Relaxed crystal structures

KAlAs2O7 (P-1), relaxed in r2SCAN+rVV10:
{"group": "P-1", "cell": {"a": 6.182, "b": 6.27, "c": 8.058, "alpha": 96, "beta": 104.97, "gamma": 103.17}, "sites": [["K", "1a", 0, 0, 0], ["K", "1b", 0, 0, 0.5], ["Al", "2i", 0.3788, 0.6961, 0.2239], ["As", "2i", 0.17, 0.4647, 0.8098], ["As", "2i", 0.4877, 0.2483, 0.3361], ["O", "2i", 0.0996, 0.698, 0.2781], ["O", "2i", 0.2126, 0.6535, 0.9831], ["O", "2i", 0.2204, 0.6196, 0.6445], ["O", "2i", 0.3177, 0.3853, 0.2191], ["O", "2i", 0.3358, 0.2871, 0.8261], ["O", "2i", 0.4283, 0.9996, 0.2166], ["O", "2i", 0.451, 0.2429, 0.5331]]}

NaScAs2O7 (C2), relaxed in r2SCAN+rVV10:
{"group": "C2", "cell": {"a": 6.934, "b": 8.698, "c": 4.814, "beta": 101.85}, "sites": [["Na", "2a", 0, 0.71, 0], ["Sc", "2a", 0, 0.3238, 0], ["As", "4c", 0.2153, 0.9932, 0.415], ["O", "2b", 0, 0.9167, 0.5], ["O", "4c", 0.3778, 0.0052, 0.7211], ["O", "4c", 0.1708, 0.1621, 0.2526], ["O", "4c", 0.2623, 0.8546, 0.1982]]}

KYAs2O7 (C2), relaxed in r2SCAN+rVV10:
{"group": "C2", "cell": {"a": 7.365, "b": 9.242, "c": 4.957, "beta": 99.65}, "sites": [["K", "2a", 0, 0.71, 0], ["Y", "2a", 0, 0.3122, 0], ["As", "4c", 0.2075, 0.9863, 0.4273], ["O", "2b", 0, 0.9095, 0.5], ["O", "4c", 0.3517, -0.0074, 0.7226], ["O", "4c", 0.1611, 0.1445, 0.269], ["O", "4c", 0.2725, 0.8602, 0.2232]]}

GeSiAs2O7 (P1), relaxed in r2SCAN+rVV10:
{"group": "P1", "cell": {"a": 4.722, "b": 4.888, "c": 8.495, "alpha": 88.35, "beta": 90.44, "gamma": 119.08}, "sites": [["Si", "1a", 0, 0, 0.313], ["Ge", "1a", 0.0014, 0.0282, 0.6722], ["As", "1a", 0.3437, 0.6522, 0.155], ["As", "1a", 0.6991, 0.3784, 0.8374], ["O", "1a", 0.1438, 0.0125, 0.4876], ["O", "1a", 1.0202, 0.3303, 0.2544], ["O", "1a", 0.6179, 0.7401, 0.3148], ["O", "1a", 0.2105, 0.9278, 0.1864], ["O", "1a", 0.6579, 0.6821, 0.7389], ["O", "1a", 0.8784, 0.3123, 0.6683], ["O", "1a", 0.2896, 0.0849, 0.8176]]}

CaMgAs2O7 (C2), relaxed in r2SCAN+rVV10:
{"group": "C2", "cell": {"a": 6.81, "b": 8.748, "c": 4.757, "beta": 100.48}, "sites": [["Ca", "2a", 0, 0.705, 0], ["Mg", "2a", 0, 0.3134, 0], ["As", "4c", 0.2261, 0.9916, 0.4126], ["O", "2b", 0, 0.9239, 0.5], ["O", "4c", 0.3815, -0.0002, 0.7256], ["O", "4c", 0.1987, 0.156, 0.2329], ["O", "4c", 0.267, 0.8435, 0.209]]}

BaMgAs2O7 (P21/c), relaxed in r2SCAN+rVV10:
{"group": "P2_1/n", "cell": {"a": 5.588, "b": 8.596, "c": 13.288, "beta": 90.09}, "sites": [["Ba", "4e", 0.2817, 0.3474, 0.2847], ["Mg", "4e", 0.8285, 0.1457, 0.1151], ["As", "4e", 0.7496, 0.5336, 0.1567], ["As", "4e", 0.3315, 0.1861, 0.9859], ["O", "4e", 0.6721, 0.3471, 0.1482], ["O", "4e", 0.7036, 0.4075, 0.3886], ["O", "4e", 0.9415, 0.1198, 0.2632], ["O", "4e", 0.7947, 0.1131, 0.4634], ["O", "4e", 0.4685, 0.0642, 0.3096], ["O", "4e", 0.1262, 0.349, 0.4863], ["O", "4e", 0.186, 0.1631, 0.0948]]}

CsAlAs2O7 (P21/c), relaxed in r2SCAN+rVV10:
{"group": "P2_1/c", "cell": {"a": 7.839, "b": 9.82, "c": 8.544, "beta": 105.86}, "sites": [["Cs", "4e", 0.1809, 0.2976, 0.041], ["Al", "4e", 0.2399, 0.5998, 0.766], ["As", "4e", 0.4298, 0.6288, 0.184], ["As", "4e", 0.1345, 0.5881, 0.3422], ["O", "4e", 0.3004, 0.6034, 0.9978], ["O", "4e", 0.636, 0.5693, 0.2203], ["O", "4e", 0.4369, 0.7895, 0.2522], ["O", "4e", 0.3339, 0.5277, 0.3099], ["O", "4e", 0.102, 0.7434, 0.2607], ["O", "4e", 0.1586, 0.5795, 0.5388], ["O", "4e", 0.9737, 0.4928, 0.2257]]}

BaCaAs2O7 (C2), relaxed in r2SCAN+rVV10:
{"group": "C2", "cell": {"a": 7.417, "b": 9.555, "c": 4.957, "beta": 98.54}, "sites": [["Ba", "2a", 0, 0.71, 0], ["Ca", "2a", 0, 0.3075, 0], ["As", "4c", 0.2145, 0.9915, 0.4261], ["O", "2b", 0, 0.9268, 0.5], ["O", "4c", 0.3526, -0.004, 0.7223], ["O", "4c", 0.1895, 0.1442, 0.2614], ["O", "4c", 0.2672, 0.8606, 0.2297]]}

BaCaAs2O7 (P21/c), relaxed in r2SCAN+rVV10:
{"group": "P2_1/n", "cell": {"a": 5.727, "b": 9.247, "c": 13.39, "beta": 90.07}, "sites": [["Ba", "4e", 0.2734, 0.3402, 0.2734], ["Ca", "4e", 0.797, 0.1384, 0.111], ["As", "4e", 0.7373, 0.5364, 0.1688], ["As", "4e", 0.2938, 0.2066, 0.9796], ["O", "4e", 0.6901, 0.3611, 0.1533], ["O", "4e", 0.6277, 0.3919, 0.4019], ["O", "4e", 0.9911, 0.1099, 0.2719], ["O", "4e", 0.739, 0.1093, 0.4517], ["O", "4e", 0.5261, 0.074, 0.2619], ["O", "4e", 0.0767, 0.3323, 0.4651], ["O", "4e", 0.1949, 0.1947, 0.0962]]}

BaCaAs2O7 (P-1), relaxed in r2SCAN+rVV10:
{"group": "P-1", "cell": {"a": 5.915, "b": 7.261, "c": 7.742, "alpha": 79.22, "beta": 90.57, "gamma": 83.68}, "sites": [["Ba", "2i", 0.7112, 0.228, 0.4321], ["Ca", "2i", 0.6921, 0.3384, 0.8965], ["As", "2i", 0.2141, 0.1668, 0.1051], ["As", "2i", 0.1934, 0.2745, 0.6844], ["O", "2i", 0.2834, 0.9513, 0.2216], ["O", "2i", 0.4096, 0.3187, 0.1133], ["O", "2i", 0.9521, 0.2682, 0.1275], ["O", "2i", 0.2234, 0.1146, 0.889], ["O", "2i", 0.215, 0.1416, 0.5307], ["O", "2i", 0.412, 0.4037, 0.6783], ["O", "2i", 0.9399, 0.4013, 0.6768]]}

BaCaAs2O7 (P-1), relaxed in r2SCAN:
{"group": "P-1", "cell": {"a": 5.941, "b": 7.287, "c": 7.837, "alpha": 78.78, "beta": 90.24, "gamma": 84.28}, "sites": [["Ba", "2i", 0.7214, 0.232, 0.4336], ["Ca", "2i", 0.6956, 0.3393, 0.8965], ["As", "2i", 0.2159, 0.1657, 0.1053], ["As", "2i", 0.2012, 0.27, 0.6891], ["O", "2i", 0.2779, 0.9509, 0.2226], ["O", "2i", 0.4114, 0.3178, 0.1132], ["O", "2i", 0.9555, 0.2669, 0.125], ["O", "2i", 0.2307, 0.1128, 0.8927], ["O", "2i", 0.2185, 0.1373, 0.5383], ["O", "2i", 0.4191, 0.4011, 0.6788], ["O", "2i", 0.9518, 0.3988, 0.6815]]}

SrCaAs2O7 (P21/c), relaxed in r2SCAN:
{"group": "P2_1/n", "cell": {"a": 5.635, "b": 8.999, "c": 13.28, "beta": 89.7}, "sites": [["Sr", "4e", 0.2719, 0.3092, 0.2747], ["Ca", "4e", 0.8022, 0.1262, 0.094], ["As", "4e", 0.735, 0.5085, 0.1845], ["As", "4e", 0.2696, 0.2361, 0.9772], ["O", "4e", 0.6625, 0.3316, 0.1688], ["O", "4e", 0.573, 0.373, 0.4161], ["O", "4e", 0.993, 0.0924, 0.2578], ["O", "4e", 0.7289, 0.0796, 0.4379], ["O", "4e", 0.5177, 0.0373, 0.249], ["O", "4e", 0.0479, 0.3201, 0.4559], ["O", "4e", 0.1771, 0.2409, 0.096]]}

BaMgAs2O7 (P-1), relaxed in r2SCAN:
{"group": "P-1", "cell": {"a": 5.66, "b": 7.056, "c": 7.537, "alpha": 83.71, "beta": 90.83, "gamma": 81.39}, "sites": [["Ba", "2i", 0.6925, 0.2173, 0.4067], ["Mg", "2i", 0.6772, 0.3411, 0.8865], ["As", "2i", 0.2076, 0.1684, 0.0762], ["As", "2i", 0.1771, 0.2859, 0.6732], ["O", "2i", 0.2847, 0.9542, 0.1943], ["O", "2i", 0.4088, 0.3247, 0.0841], ["O", "2i", 0.928, 0.28, 0.0925], ["O", "2i", 0.2178, 0.1047, 0.855], ["O", "2i", 0.2051, 0.161, 0.4974], ["O", "2i", 0.4087, 0.4067, 0.6882], ["O", "2i", 0.9017, 0.4066, 0.6819]]}

SrCaAs2O7 (C2), relaxed in r2SCAN+rVV10:
{"group": "C2", "cell": {"a": 7.219, "b": 9.46, "c": 4.905, "beta": 100.22}, "sites": [["Sr", "2a", 0, 0.707, 0], ["Ca", "2a", 0, 0.3128, 0], ["As", "4c", 0.2198, 0.9976, 0.417], ["O", "2b", 0, 0.9456, 0.5], ["O", "4c", 0.3682, 1.004, 0.7177], ["O", "4c", 0.2071, 0.1496, 0.2421], ["O", "4c", 0.2551, 0.8581, 0.2244]]}

BaMgAs2O7 (P-1), relaxed in r2SCAN+rVV10:
{"group": "P-1", "cell": {"a": 5.649, "b": 7.006, "c": 7.448, "alpha": 83.68, "beta": 90.91, "gamma": 81.36}, "sites": [["Ba", "2i", 0.691, 0.2147, 0.4076], ["Mg", "2i", 0.6763, 0.3446, 0.8862], ["As", "2i", 0.2071, 0.1682, 0.0772], ["As", "2i", 0.1751, 0.2887, 0.6703], ["O", "2i", 0.2867, 0.952, 0.1958], ["O", "2i", 0.4081, 0.3261, 0.0845], ["O", "2i", 0.9274, 0.2812, 0.0937], ["O", "2i", 0.2159, 0.1044, 0.8533], ["O", "2i", 0.2022, 0.1634, 0.492], ["O", "2i", 0.4085, 0.4083, 0.6864], ["O", "2i", 0.8996, 0.4104, 0.6796]]}

BaMgAs2O7 (P-1), relaxed in r2SCAN+rVV10:
{"group": "P-1", "cell": {"a": 6.364, "b": 6.395, "c": 8.319, "alpha": 95.62, "beta": 103.63, "gamma": 105.99}, "sites": [["Ba", "1a", 0, 0, 0], ["Ba", "1b", 0, 0, 0.5], ["Mg", "2i", 0.38, 0.699, 0.2188], ["As", "2i", 0.1689, 0.462, 0.8072], ["As", "2i", 0.4771, 0.2513, 0.3357], ["O", "2i", 0.0922, 0.7167, 0.2806], ["O", "2i", 0.1986, 0.659, 0.9628], ["O", "2i", 0.2355, 0.588, 0.6354], ["O", "2i", 0.2929, 0.3686, 0.2317], ["O", "2i", 0.3216, 0.2864, 0.8409], ["O", "2i", 0.4449, 1.0216, 0.209], ["O", "2i", 0.4361, 0.2221, 0.5239]]}
